Relaxed structures from a DFT study of an O vacancy near the interface of amorphous HfO2 on amorphous InGaZnO4

They can include metastable forms and reference structures, such as a clean host or a free molecule. Learned potentials proposed many of the starting structures, and made any amorphous part.

A periodic cell (Ga20Hf40In20O159Zn20, charge +2), relaxed in r2SCAN:
259
Lattice="11 0 0 0 11 0 0 0 26.3517" pbc="T T T"
O 7.918 1.047 0.07
O 6.06 8.399 0.097
In 1.727 9.281 0.202
O 4.411 5.683 0.423
O 5.183 0.124 0.463
Ga 0.911 4.291 0.721
O 3.444 8.268 0.677
In 9.601 2.115 0.894
Zn 5.255 2.053 0.954
O 10.456 5.644 0.98
O 0.208 8.066 1.158
O 7.621 9.768 1.535
In 1.996 1.067 1.617
Zn 6.992 7.479 1.573
O 7.201 5.409 1.681
In 4.902 9.562 1.769
In 9.687 9.566 1.893
Zn 7.251 0.601 2.014
O 0.747 2.75 1.998
O 1.861 5.302 1.993
O 0.775 10.408 2.103
O 3.682 2.182 2.186
In 3.665 6.571 2.158
O 6.602 2.437 2.347
Ga 8.986 5.497 2.29
O 8.792 7.442 2.325
Ga 0.606 6.697 2.405
O 9.26 0.837 2.679
O 9.237 3.645 2.714
O 5.364 7.751 2.766
O 3.216 10.523 2.755
Zn 2.986 3.786 2.923
Zn 6.166 4.241 2.886
O 1.993 7.702 3.091
Ga 1.811 9.466 3.427
O 5.843 10.87 3.38
O 4.507 4.934 3.489
Zn 4.254 0.958 3.683
O 10.462 5.918 3.681
Zn 8.039 2.428 3.791
In 0.121 3.836 3.795
O 10.222 9.305 3.976
O 7.633 5.965 4.513
In 9.076 7.585 4.537
In 10.064 0.302 4.637
O 2.014 3.988 4.595
In 5.763 7.193 4.742
Ga 6.782 10.38 4.852
O 6.704 3.257 5.022
O 3.646 6.911 4.952
O 7.255 8.659 5.003
O 8.098 0.72 5.225
O 10.553 2.388 5.181
O 2.223 9.643 5.245
O 3.647 1.657 5.377
In 3.591 4.915 5.58
Ga 7.206 4.798 5.881
Zn 5.363 2.145 6.069
Ga 2.991 8.143 6.102
O 5.912 0.105 6.325
In 2.083 0.602 6.288
O 5.601 5.623 6.309
O 0.075 10.736 6.419
O 9.847 7.518 6.497
O 4.75 8.482 6.733
Ga 10.691 3.018 6.935
Zn 0.285 8.775 6.859
Ga 7.698 0.986 7.097
O 1.768 7.503 7.295
O 0.066 4.763 7.352
O 8.309 4.871 7.36
Ga 4.905 10.119 7.532
O 3.23 4.532 7.586
Ga 9.723 6.071 7.583
O 1 1.882 7.7
O 9.2 2.165 7.701
O 6.44 2.263 7.689
Zn 5.552 6.966 7.737
O 3.147 10.629 7.787
O 8.494 10.562 7.972
Zn 1.706 5.67 8.103
In 10.382 0.406 8.46
O 7.208 7.26 8.67
O 0.569 9.555 8.826
In 7.789 3.477 8.92
O 5.822 10.443 9.048
In 7.59 9.183 9.243
Zn 2.004 2.289 9.252
Ga 4.174 4.541 9.274
O 4.504 6.439 9.258
O 10.295 6.658 9.301
Ga 2.356 9.961 9.362
Zn 5.489 1.413 9.457
O 3.918 2.679 9.546
O 6.092 4.472 10.004
O 3.689 8.9 10.015
O 2.374 5.417 10.103
Ga 10.887 8.33 10.077
O 2.134 0.464 10.33
O 7.181 1.961 10.256
O 10.071 0.934 10.416
O 9.057 3.964 10.54
In 6.338 6.59 10.555
Ga 3.174 7.139 10.565
O 9.273 9.032 10.585
Ga 9.641 5.689 10.768
O 1.323 2.764 10.998
O 1.417 7.964 11.04
O 6.508 8.766 11.075
Ga 4.953 9.837 11.138
O 5.059 0.672 11.303
In 8.288 0.651 11.375
Zn 0.623 0.614 11.591
In 3.394 1.837 11.614
O 8.194 6.433 11.598
Zn 6.747 3.335 11.699
Ga 1.706 4.428 11.664
O 0 5.226 11.905
O 4.557 6.744 11.879
O 3.508 3.93 12.108
In 9.865 3.225 12.43
In 8.581 8.443 12.55
O 0.244 9.936 12.553
O 4.254 9.415 12.802
O 7.921 2.171 12.874
Ga 4.473 5.226 12.889
Ga 1.053 8.329 12.963
O 8.03 10.489 13.019
O 6.194 4.526 13.138
O 10.762 1.551 13.204
O 2.637 0.998 13.342
O 10.389 7.481 13.348
O 2.013 6.691 13.413
Zn 5.532 8.246 13.512
O 1.184 3.918 13.589
Zn 7.77 5.774 13.715
O 7.227 7.601 13.835
O 9.391 4.59 13.974
Zn 10.277 10.701 13.971
Hf 0.216 5.724 14.123
Zn 3.287 10.311 14.168
Hf 1.42 2.121 14.469
Hf 7.41 0.96 14.617
O 4.257 5.508 14.712
O 1.85 8.852 14.723
O 5.647 2.249 15.05
Hf 2.988 7.13 15.251
O 4.713 8.205 15.327
Hf 5.671 4.226 15.393
O 8.956 10.865 15.381
O 0.663 0.302 15.511
O 8.424 2.346 15.707
O 7.345 5.192 15.677
O 6.084 10.824 15.718
O 2.873 2.608 15.843
O 1.641 5.664 15.806
O 0.084 2.78 15.928
O 10.19 6.008 15.905
O 3.345 10.72 16.069
Hf 9.191 4.253 16.189
Hf 4.522 1.254 16.513
Hf 9.991 1.143 16.562
Hf 1.311 9.728 16.71
Hf 5.844 9.035 16.773
O 7.522 8.047 16.918
O 2.407 7.847 17.124
O 10.809 8.252 17.124
O 5.38 4.264 17.325
Hf 0.602 6.403 17.43
Hf 1.766 3.336 17.48
O 10.892 4.333 17.638
O 10.477 10.596 17.824
O 5.095 7.396 17.907
O 5.853 1.456 18.025
O 8.313 4.607 17.961
Hf 6.752 6.098 18.13
Hf 9.046 8.746 18.127
O 9.336 1.988 18.285
O 3.471 2.259 18.257
O 2.245 10.246 18.355
O 2.123 5.129 18.54
O 5.103 9.911 18.525
O 7.965 10.397 18.56
O 1.029 1.973 18.677
Hf 3.55 8.482 18.992
Hf 5.22 3.2 19.13
O 8.125 7.17 19.179
Hf 9.829 3.796 19.29
O 10.602 6.104 19.313
Hf 9.662 0.433 19.624
Hf 6.314 0.238 19.733
Hf 2.561 0.828 19.669
O 5.848 5.276 19.688
O 1.677 7.751 19.681
O 9.987 8.873 19.981
O 6.844 2.482 20.146
O 4.562 1.258 20.365
Hf 1.404 5.747 20.359
O 0.493 0.161 20.615
O 8.651 4.788 20.555
O 4.277 7.584 20.65
O 2.986 9.904 20.614
O 9.669 2.216 20.747
O 0.44 4.017 20.719
O 4.167 3.813 20.773
O 8.119 0.16 20.925
Hf 9.276 6.713 20.886
Hf 0.812 9.104 21.023
O 2.274 1.969 21.385
O 5.995 9.904 21.438
Hf 4.701 5.698 21.56
Hf 7.551 3.511 21.703
O 0.183 7.001 21.75
Hf 0.375 2.228 21.828
O 7.895 7.819 21.843
O 2.572 5.91 21.977
Hf 4.192 9.191 22.22
Hf 4.137 2.315 22.287
O 6.536 5.18 22.274
Hf 7.898 9.764 22.378
O 2.086 8.663 22.608
O 10.079 9.519 22.581
O 4.055 0.204 22.811
O 6.179 2.395 22.87
O 8.985 5.669 22.881
O 5.107 7.365 23.083
O 8.734 2.889 23.239
O 4.168 4.26 23.199
O 0.586 0.808 23.434
Hf 1.541 6.929 23.427
O 0.419 3.393 23.503
Hf 7.269 6.707 23.539
O 8.54 0.112 24.021
O 7.291 8.741 24.121
O 3.255 2.086 24.283
Hf 9.696 4.422 24.323
Hf 10.414 10.398 24.347
O 3.986 9.243 24.491
O 6.158 0.281 24.561
Hf 7.338 1.986 24.553
O 0.116 6.005 24.638
O 2.967 6.311 24.705
Hf 4.165 0.214 24.813
Hf 1.201 2.086 24.925
O 5.914 5.824 24.872
O 0.611 8.603 24.882
Hf 4.022 4.327 25.155
O 8.507 6.346 25.295
Hf 4.599 7.398 25.276
O 8.258 3.597 25.591
O 5.594 3.057 25.694
Hf 7.31 10.003 25.769
O 10.757 3.362 25.93
Hf 10.163 7.269 25.877
O 9.328 9.262 25.926
O 10.882 0.799 25.965
O 2.304 3.605 26.045
O 2.403 0.269 26.05
Zn 6.885 4.825 26.221

A periodic cell (Ga20Hf40In20O159Zn20, charge +2), relaxed in r2SCAN:
259
Lattice="11 0 0 0 11 0 0 0 26.3517" pbc="T T T"
O 7.96 1.022 0.043
O 6.07 8.345 0.067
In 1.708 9.253 0.216
O 4.431 5.638 0.42
O 5.194 0.117 0.469
Ga 0.861 4.231 0.7
O 3.453 8.252 0.65
In 9.727 1.886 0.893
Zn 5.23 2.042 0.978
O 10.407 5.528 1
O 0.215 7.958 1.168
Zn 7.011 7.415 1.546
O 7.592 9.72 1.502
In 2.027 1.025 1.651
O 7.249 5.323 1.714
In 4.929 9.539 1.753
O 0.689 2.677 1.926
In 9.669 9.462 1.881
Zn 7.257 0.575 1.969
O 1.866 5.246 1.952
O 0.806 10.326 2.022
In 3.662 6.561 2.116
O 3.666 2.197 2.225
O 8.787 7.395 2.342
O 6.596 2.415 2.362
Ga 9.014 5.421 2.397
Ga 0.629 6.62 2.446
O 9.262 0.675 2.616
O 5.383 7.723 2.728
O 3.24 10.495 2.749
Zn 6.145 4.226 2.918
O 9.251 3.586 3.02
Zn 3.006 3.813 2.971
O 2.022 7.66 3.082
Ga 1.81 9.431 3.41
O 5.859 10.871 3.38
O 4.51 4.986 3.527
Zn 4.253 0.932 3.713
O 10.481 5.874 3.716
Zn 7.946 2.372 3.834
In 0.185 3.614 3.856
O 10.315 9.205 3.945
O 7.634 5.988 4.538
In 10.122 0.169 4.603
O 2.003 4.156 4.608
In 9.126 7.545 4.564
In 5.787 7.236 4.712
O 0.465 1.725 4.772
Ga 6.817 10.413 4.844
O 6.653 3.304 5.044
O 3.678 7.037 4.994
O 7.294 8.694 4.992
O 8.166 0.78 5.202
O 2.183 9.731 5.208
O 3.656 1.72 5.361
In 3.575 5.049 5.612
Ga 7.184 4.832 5.902
In 1.894 0.798 6.112
Zn 5.307 2.24 6.086
Ga 2.999 8.295 6.108
O 5.956 0.189 6.302
O 5.602 5.707 6.334
O 10.989 10.688 6.535
O 9.752 7.628 6.572
O 4.758 8.607 6.78
Zn 0.248 8.791 6.973
Ga 7.659 1.07 7.062
O 1.809 7.666 7.346
O 8.244 4.927 7.411
Ga 4.83 10.291 7.481
O 9.186 2.286 7.641
Ga 10.657 3.351 7.554
O 3.16 4.685 7.614
O 6.417 2.338 7.696
O 10.911 5.079 7.674
Zn 5.597 7.081 7.728
O 3.056 10.795 7.68
O 0.926 2.036 7.764
Ga 9.236 6.466 7.862
O 8.417 10.696 8.024
Zn 1.65 5.864 8.141
In 10.353 0.458 8.428
O 7.42 7.29 8.569
O 0.533 9.651 8.949
In 7.717 3.552 8.964
O 5.737 10.519 9.033
Zn 2.088 2.305 9.239
In 7.526 9.273 9.235
Ga 4.139 4.651 9.276
O 4.592 6.541 9.269
Ga 2.344 10.062 9.262
Zn 5.497 1.483 9.473
O 3.954 2.777 9.537
O 10.185 6.939 9.453
O 3.626 8.975 9.978
O 6.081 4.524 10.06
O 2.435 5.509 10.134
O 2.193 0.529 10.316
O 7.208 1.991 10.273
Ga 10.844 8.567 10.295
O 10.102 1.064 10.38
O 9.147 4.05 10.447
In 6.347 6.61 10.59
Ga 3.174 7.238 10.597
O 9.154 9.27 10.667
Ga 9.674 5.779 10.807
O 1.352 2.834 10.973
O 6.412 8.755 10.971
O 1.405 7.973 11.112
Ga 4.903 9.905 11.092
O 5.066 0.737 11.316
In 8.352 0.635 11.355
Zn 0.658 0.678 11.545
In 3.402 1.893 11.632
O 8.191 6.487 11.625
Zn 6.711 3.288 11.749
Ga 1.727 4.485 11.673
O 0.021 5.265 11.92
O 4.55 6.79 11.909
O 3.51 3.966 12.138
In 9.876 3.25 12.375
O 0.209 9.93 12.445
In 8.546 8.494 12.616
O 4.222 9.457 12.758
O 7.966 2.179 12.85
Ga 4.478 5.263 12.906
Ga 1.06 8.339 12.989
O 7.841 10.506 12.976
O 6.189 4.534 13.141
O 10.784 1.567 13.153
O 2.614 1.008 13.323
O 2.01 6.681 13.437
O 10.373 7.517 13.364
Zn 5.48 8.269 13.475
O 1.178 3.933 13.594
Zn 7.764 5.788 13.73
O 7.169 7.609 13.835
O 9.387 4.596 13.95
Zn 10.369 10.728 13.943
Hf 0.208 5.729 14.135
Zn 3.288 10.331 14.162
Hf 1.419 2.143 14.465
Hf 7.387 0.933 14.575
O 4.263 5.512 14.733
O 1.841 8.865 14.706
O 5.627 2.231 15.013
Hf 2.985 7.122 15.258
O 4.687 8.229 15.299
O 8.972 10.852 15.28
Hf 5.668 4.204 15.386
O 0.661 0.293 15.477
O 8.398 2.323 15.687
O 7.34 5.179 15.673
O 6.086 10.81 15.715
O 2.868 2.611 15.838
O 1.634 5.654 15.81
O 0.052 2.757 15.904
O 10.178 5.988 15.909
O 3.333 10.728 16.06
Hf 9.187 4.223 16.175
Hf 9.964 1.119 16.522
Hf 4.527 1.244 16.505
Hf 1.297 9.72 16.709
Hf 5.845 9.01 16.76
O 7.518 8.011 16.899
O 2.397 7.842 17.115
O 10.807 8.227 17.111
O 5.378 4.216 17.314
Hf 0.601 6.382 17.439
Hf 1.772 3.317 17.489
O 10.898 4.304 17.624
O 10.48 10.575 17.777
O 8.313 4.569 17.945
O 5.087 7.362 17.872
O 5.856 1.424 18.017
Hf 6.752 6.065 18.112
Hf 9.042 8.705 18.113
O 9.333 1.951 18.254
O 3.474 2.23 18.251
O 2.242 10.223 18.348
O 2.127 5.103 18.539
O 5.106 9.874 18.514
O 7.967 10.364 18.526
O 1.03 1.954 18.678
Hf 3.548 8.451 18.986
Hf 5.225 3.168 19.13
O 8.125 7.133 19.165
Hf 9.835 3.749 19.273
O 10.599 6.07 19.305
Hf 9.673 0.391 19.596
Hf 6.319 0.203 19.721
Hf 2.564 0.799 19.666
O 5.846 5.244 19.667
O 1.671 7.714 19.668
O 9.991 8.863 19.95
O 6.849 2.445 20.142
O 4.567 1.223 20.355
Hf 1.403 5.711 20.365
O 8.648 4.739 20.531
O 0.5 0.123 20.594
O 4.276 7.547 20.633
O 2.989 9.87 20.605
O 9.68 2.168 20.71
O 0.434 3.983 20.712
O 4.167 3.78 20.765
O 8.129 0.111 20.898
Hf 9.273 6.652 20.877
Hf 0.805 9.069 21.017
O 2.275 1.935 21.38
O 6.001 9.865 21.423
Hf 4.7 5.664 21.554
Hf 7.563 3.469 21.7
O 0.176 6.952 21.743
Hf 0.37 2.182 21.82
O 7.902 7.766 21.829
O 2.571 5.877 21.977
Hf 4.193 9.161 22.215
Hf 4.14 2.281 22.282
O 6.536 5.138 22.256
Hf 7.906 9.712 22.353
O 10.099 9.456 22.544
O 2.084 8.621 22.6
O 4.067 0.174 22.804
O 6.187 2.364 22.865
O 8.979 5.598 22.863
O 5.104 7.325 23.066
O 8.779 2.791 23.191
O 4.168 4.224 23.192
O 0.589 0.748 23.409
Hf 1.533 6.89 23.435
O 0.441 3.337 23.492
Hf 7.27 6.656 23.537
O 8.557 0.036 24.003
O 7.29 8.696 24.092
O 3.259 2.049 24.269
Hf 9.698 4.351 24.295
Hf 10.43 10.317 24.32
Hf 7.359 1.945 24.531
O 4.005 9.216 24.469
O 6.173 0.239 24.561
O 0.117 5.929 24.648
O 2.964 6.277 24.704
Hf 4.181 0.184 24.814
Hf 1.218 2.017 24.908
O 5.907 5.787 24.859
O 0.618 8.53 24.884
Hf 4.007 4.287 25.149
O 8.495 6.34 25.28
Hf 4.601 7.367 25.255
O 8.179 3.62 25.459
O 5.563 3.017 25.707
Hf 7.328 9.946 25.744
O 10.93 0.665 25.924
O 10.703 3.244 25.906
Hf 10.166 7.184 25.896
O 9.34 9.195 25.923
O 2.26 3.583 26.004
O 2.438 0.252 26.06
Zn 6.859 4.796 26.24

A periodic cell (Ga20Hf40In20O159Zn20, charge +1, net moment 1 μB), relaxed in r2SCAN:
259
Lattice="11 0 0 0 11 0 0 0 26.3517" pbc="T T T"
O 7.846 0.995 0.072
O 6.014 8.338 0.085
In 1.7 9.257 0.19
O 4.371 5.647 0.431
O 5.104 0.069 0.507
Ga 0.832 4.229 0.718
O 3.404 8.217 0.693
In 9.557 2.011 0.878
O 10.377 5.506 0.942
Zn 5.11 2.006 1.003
O 0.238 7.867 1.119
O 7.561 9.684 1.512
Zn 6.97 7.465 1.597
O 7.152 5.333 1.746
In 4.803 9.509 1.82
In 9.655 9.463 1.828
In 1.839 0.967 1.912
O 0.648 2.737 1.938
O 0.753 10.194 1.911
Zn 7.207 0.532 1.996
O 1.838 5.188 2.027
O 3.547 2.142 2.246
In 3.617 6.522 2.171
Ga 8.968 5.391 2.289
O 8.789 7.386 2.277
Ga 0.571 6.553 2.439
O 6.432 2.315 2.457
O 9.261 0.618 2.56
O 9.102 3.468 2.66
O 5.349 7.688 2.784
O 3.132 10.408 2.885
Zn 2.783 3.707 3.021
Zn 6.107 4.18 2.951
O 1.946 7.568 3.143
O 5.81 10.775 3.389
O 4.365 4.812 3.483
Ga 1.62 9.332 3.458
O 10.371 5.765 3.645
Zn 4.274 0.935 3.68
Zn 7.912 2.374 3.832
In 10.925 3.341 3.89
O 10.435 9.16 3.9
O 0.961 1.19 4.166
In 10.155 0.168 4.524
In 9.19 7.505 4.515
O 7.633 6.029 4.579
In 5.854 7.317 4.799
Ga 6.862 10.415 4.816
O 1.757 4.015 4.866
O 6.681 3.374 5.032
O 3.73 6.966 4.963
O 7.415 8.718 4.951
O 8.185 0.766 5.122
O 3.734 1.764 5.333
O 2.063 9.514 5.286
In 3.763 4.97 5.513
In 2.025 0.626 5.979
Ga 7.275 4.857 5.956
Zn 5.365 2.236 6.116
Ga 3.059 8.19 6.121
O 6.013 0.152 6.299
O 5.639 5.665 6.367
O 0.001 10.779 6.446
O 9.983 7.532 6.473
Ga 1.313 3.769 6.699
O 4.849 8.531 6.712
Zn 0.353 8.864 6.866
Ga 7.725 1.03 7.053
O 2.922 4.533 7.334
O 8.362 4.999 7.439
O 1.237 2.066 7.455
O 9.15 2.167 7.524
O 1.949 7.726 7.492
Ga 4.922 10.212 7.469
O 0.282 4.987 7.593
Ga 9.842 6.128 7.614
O 3.142 10.68 7.612
O 6.444 2.332 7.696
Zn 5.495 6.969 7.811
O 8.482 10.597 7.977
In 10.378 0.634 8.287
Zn 1.878 5.977 8.315
O 7.149 7.341 8.716
In 8.047 3.404 8.845
O 0.551 9.68 8.837
O 5.762 10.495 9.045
Zn 2.106 2.228 9.149
In 7.578 9.264 9.235
Ga 2.379 9.987 9.187
O 4.474 6.352 9.323
Zn 5.596 1.498 9.421
O 10.244 6.836 9.363
O 3.993 2.75 9.481
Ga 4.287 4.536 9.876
O 3.688 8.937 9.962
Ga 10.873 8.511 10.109
O 2.24 0.478 10.238
O 7.31 1.977 10.22
O 6.182 4.539 10.243
O 2.345 5.548 10.218
O 10.172 1.068 10.314
O 9.085 4.055 10.555
In 6.405 6.676 10.602
O 9.248 9.211 10.649
Ga 3.17 7.254 10.654
Ga 9.677 5.782 10.784
O 1.496 2.79 10.941
O 1.398 8.048 11.076
O 6.505 8.848 11.086
Ga 4.953 9.933 11.058
In 8.424 0.645 11.314
O 5.142 0.763 11.286
Zn 0.69 0.678 11.486
In 3.442 1.852 11.56
Zn 6.856 3.376 11.705
Ga 1.716 4.46 11.668
O 8.252 6.525 11.658
O 3.712 4.077 11.841
O 0.001 5.234 11.942
O 4.6 6.838 11.93
In 9.833 3.286 12.437
O 0.299 10.038 12.532
In 8.604 8.519 12.598
O 4.23 9.504 12.732
O 7.972 2.198 12.851
Ga 4.56 5.293 12.913
Ga 1.075 8.413 12.974
O 8.093 10.57 13.017
O 10.856 1.652 13.137
O 6.252 4.57 13.214
O 2.73 1.09 13.338
O 2.035 6.76 13.418
O 10.425 7.552 13.386
Zn 5.52 8.331 13.44
O 1.382 4.006 13.552
Zn 7.787 5.862 13.768
O 7.213 7.687 13.85
Zn 10.347 10.821 13.947
O 9.423 4.646 13.996
Hf 0.247 5.779 14.129
Zn 3.323 10.366 14.161
Hf 1.483 2.19 14.445
Hf 7.456 0.99 14.61
O 4.24 5.498 14.717
O 1.87 8.909 14.728
O 5.691 2.276 15.05
Hf 3.004 7.165 15.249
O 4.721 8.239 15.277
Hf 5.697 4.247 15.401
O 9.027 10.93 15.365
O 0.723 0.365 15.503
O 8.467 2.393 15.697
O 7.353 5.252 15.717
O 6.138 10.844 15.707
O 2.918 2.651 15.845
O 1.65 5.698 15.806
O 0.125 2.846 15.876
O 10.212 6.049 15.915
O 3.402 10.749 16.063
Hf 9.212 4.298 16.198
Hf 4.555 1.289 16.513
Hf 10.049 1.199 16.567
Hf 1.307 9.754 16.706
Hf 5.845 9.05 16.752
O 7.521 8.064 16.903
O 2.414 7.87 17.116
O 10.824 8.272 17.127
O 5.392 4.248 17.332
Hf 1.786 3.356 17.475
Hf 0.621 6.428 17.451
O 10.897 4.336 17.643
O 10.487 10.613 17.795
O 5.089 7.389 17.867
O 5.858 1.449 18.04
O 8.318 4.604 17.965
Hf 6.742 6.092 18.125
Hf 9.042 8.747 18.116
O 9.33 1.981 18.287
O 3.477 2.274 18.267
O 2.264 10.249 18.339
O 2.125 5.143 18.545
O 5.114 9.89 18.524
O 1.028 1.947 18.598
O 7.964 10.394 18.551
Hf 3.548 8.475 18.992
Hf 5.223 3.199 19.153
O 8.117 7.169 19.172
Hf 9.823 3.774 19.293
O 10.582 6.102 19.311
Hf 9.652 0.409 19.623
Hf 6.302 0.22 19.747
Hf 2.554 0.822 19.664
O 5.831 5.274 19.681
O 1.652 7.742 19.658
O 9.977 8.909 19.955
O 6.836 2.47 20.173
O 4.55 1.234 20.371
Hf 1.379 5.738 20.369
O 8.624 4.755 20.542
O 0.497 0.148 20.59
O 4.253 7.561 20.641
O 2.976 9.891 20.607
O 0.434 3.994 20.701
O 9.671 2.188 20.75
O 4.156 3.795 20.784
O 8.102 0.131 20.922
Hf 9.245 6.666 20.89
Hf 0.787 9.096 21.017
O 2.257 1.958 21.375
O 5.969 9.881 21.442
Hf 4.665 5.682 21.573
Hf 7.54 3.495 21.738
O 0.147 6.98 21.742
O 7.876 7.772 21.848
Hf 0.363 2.202 21.858
O 2.542 5.898 21.983
Hf 4.155 9.181 22.242
Hf 4.11 2.287 22.311
O 6.495 5.151 22.277
Hf 7.876 9.723 22.373
O 10.051 9.499 22.547
O 2.057 8.64 22.593
O 4.015 0.174 22.839
O 6.147 2.372 22.883
O 8.937 5.587 22.87
O 5.063 7.342 23.091
O 4.128 4.232 23.205
O 8.707 2.817 23.255
O 0.573 0.757 23.435
Hf 1.5 6.912 23.443
O 0.392 3.346 23.51
Hf 7.236 6.657 23.56
O 8.484 0.05 24.02
O 7.256 8.694 24.11
O 3.226 2.06 24.29
Hf 9.655 4.357 24.343
Hf 10.373 10.35 24.345
O 3.913 9.213 24.519
O 6.088 0.24 24.597
Hf 7.283 1.937 24.572
O 0.072 5.956 24.614
O 2.917 6.282 24.709
Hf 4.093 0.188 24.87
O 5.87 5.782 24.878
O 0.575 8.561 24.867
Hf 1.172 2 24.979
Hf 3.959 4.287 25.165
O 8.466 6.282 25.287
Hf 4.555 7.359 25.293
O 8.167 3.565 25.577
O 5.512 3.01 25.75
Hf 7.251 9.939 25.77
O 10.792 0.706 25.921
O 10.686 3.257 25.903
Hf 10.135 7.199 25.881
O 9.289 9.184 25.918
O 2.215 3.62 25.995
O 2.348 0.319 26.123
Zn 6.808 4.784 26.265
